Relaxed point defects in PbS2 (I4/mcm)

Each is one defect in a periodic cell, named by the atoms that it adds and removes. Nearby atoms may have rearranged, and its site needn't be the most stable one. Unless it was free, the lattice is the bulk crystal's, which may come from another functional.

One interstitial Cd atom (CdPb16S32, charge +2), loosely relaxed in r2SCAN:
49
Lattice="6.1527 6.1527 -7.552 6.1527 6.1527 7.552 6.1527 -6.1527 -7.552" pbc="T T T"
Pb 12.267 -0.003 -13.215
S 9.901 0.707 -11.323
S 13.092 2.308 -11.334
Pb 9.115 -3.014 -9.444
Pb 8.756 2.5 -9.375
S 6.832 -2.302 -7.566
S 10.007 -0.769 -7.556
S 11.56 2.361 -7.585
S 16.189 5.385 -7.569
S 6.871 3.76 -7.548
S 12.998 3.855 -7.55
S 8.485 0.607 -7.435
S 9.846 5.53 -7.361
Pb 6.075 0.066 -5.665
Pb 12.235 0.066 -5.698
Pb 9.286 3.039 -5.664
Pb 15.361 3.125 -5.715
Pb 12.285 6.141 -5.67
S 5.489 -2.411 -4.024
S 6.906 2.42 -3.862
S 8.556 -0.698 -3.809
S 3.761 0.796 -3.8
S 10 0.784 -3.773
S 13.034 2.372 -3.762
S 5.395 3.818 -3.773
S 11.547 3.809 -3.783
S 8.514 5.409 -3.785
S 14.615 5.373 -3.814
S 9.966 6.883 -3.756
S 12.974 8.501 -3.846
Cd 4.347 -1.273 -2.101
Pb 12.292 0.038 -1.912
Pb 6.774 0.419 -1.885
Pb 9.305 3.228 -1.873
Pb 12.182 6.028 -1.901
Pb 6.236 6.117 -1.912
Pb 9.216 9.199 -1.895
S 2.233 0.822 0.045
S 5.489 2.326 -0.026
S 11.533 2.375 -0.04
S 6.905 3.838 0.029
S 9.944 5.46 -0.001
S 8.46 6.899 -0.035
S 11.547 8.459 -0.006
S 8.611 0.714 0.097
Pb 3.16 3.064 1.879
Pb 9.22 3.095 1.887
S 8.461 5.437 3.715
S 5.374 3.816 3.791

One interstitial Cd atom (CdPb16S32), relaxed in r2SCAN:
49
Lattice="6.1527 6.1527 -7.552 6.1527 6.1527 7.552 6.1527 -6.1527 -7.552" pbc="T T T"
Pb 12.163 -0.076 -13.134
S 13.044 2.353 -11.37
S 9.912 0.785 -11.209
Pb 9.168 -3.021 -9.459
Pb 9.152 3.028 -9.404
S 9.93 -0.764 -7.67
S 6.928 -2.387 -7.592
S 8.515 0.739 -7.629
S 11.514 2.397 -7.6
S 12.959 3.869 -7.559
S 16.169 5.454 -7.636
S 6.85 3.803 -7.495
S 9.932 5.438 -6.841
Pb 15.323 3.118 -5.766
Pb 6.189 -0.052 -5.745
Pb 12.163 0.063 -5.738
Pb 9.167 3.041 -5.575
Pb 12.341 6.217 -5.576
S 3.766 0.724 -4.509
S 5.427 -2.333 -3.782
S 8.522 -0.724 -3.76
S 6.825 2.302 -3.762
S 13.027 2.367 -3.835
S 11.55 3.818 -3.787
S 9.994 0.722 -3.691
S 5.342 3.736 -3.735
S 14.686 5.4 -3.706
S 13.098 8.557 -3.739
S 8.485 5.42 -3.64
S 9.944 6.886 -3.628
Cd 3.212 0.007 -1.899
Pb 6.39 -0.008 -1.897
Pb 12.25 0.002 -1.898
Pb 9.169 3.155 -1.861
Pb 6.19 6.143 -1.89
Pb 12.323 6.158 -1.894
Pb 9.193 9.152 -1.904
S 9.965 5.434 -0.155
S 11.632 2.297 -0.063
S 8.471 6.866 -0.142
S 8.498 0.701 -0.019
S 5.446 2.312 -0.001
S 6.873 3.814 0.04
S 11.564 8.47 0.005
S 2.285 0.691 0.696
Pb 9.365 3.062 1.84
Pb 3.214 3.073 1.927
S 8.455 5.44 3.06
S 5.456 3.832 3.84

One interstitial Cd atom (CdPb16S32, charge +1, atomic moments summing to 0.6 μB), relaxed in r2SCAN:
49
Lattice="6.1527 6.1527 -7.552 6.1527 6.1527 7.552 6.1527 -6.1527 -7.552" pbc="T T T"
Pb 12.263 -0.015 -13.23
S 13.133 2.249 -11.409
S 9.909 0.71 -11.308
Pb 9.127 -3.021 -9.448
Pb 8.749 2.527 -9.398
S 6.842 -2.306 -7.581
S 10.007 -0.791 -7.554
S 11.559 2.366 -7.582
S 6.873 3.76 -7.541
S 13.023 3.831 -7.53
S 16.185 5.375 -7.546
S 8.506 0.612 -7.402
S 9.806 5.545 -7.268
Pb 6.083 0.02 -5.658
Pb 12.238 0.071 -5.685
Pb 9.277 3.062 -5.662
Pb 15.36 3.105 -5.716
Pb 12.27 6.141 -5.684
S 5.533 -2.448 -4.06
S 6.878 2.428 -3.898
S 12.956 8.501 -3.884
S 8.539 -0.714 -3.85
S 3.737 0.805 -3.832
S 9.994 0.759 -3.772
S 13.017 2.376 -3.753
S 5.38 3.839 -3.786
S 11.541 3.823 -3.763
S 8.512 5.407 -3.754
S 14.616 5.379 -3.794
S 9.977 6.87 -3.736
Cd 4.375 -1.252 -2.071
Pb 12.301 0.04 -1.913
Pb 6.784 0.444 -1.893
Pb 9.275 3.209 -1.874
Pb 12.199 6.05 -1.9
Pb 6.236 6.123 -1.92
Pb 9.204 9.193 -1.9
S 5.491 2.328 -0.051
S 11.526 2.385 -0.045
S 6.912 3.837 0.008
S 9.941 5.448 -0.025
S 8.471 6.901 -0.049
S 11.539 8.467 -0.016
S 2.215 0.852 0.094
S 8.627 0.718 0.182
Pb 3.162 3.07 1.892
Pb 9.253 3.097 1.91
S 8.429 5.468 3.679
S 5.38 3.835 3.778
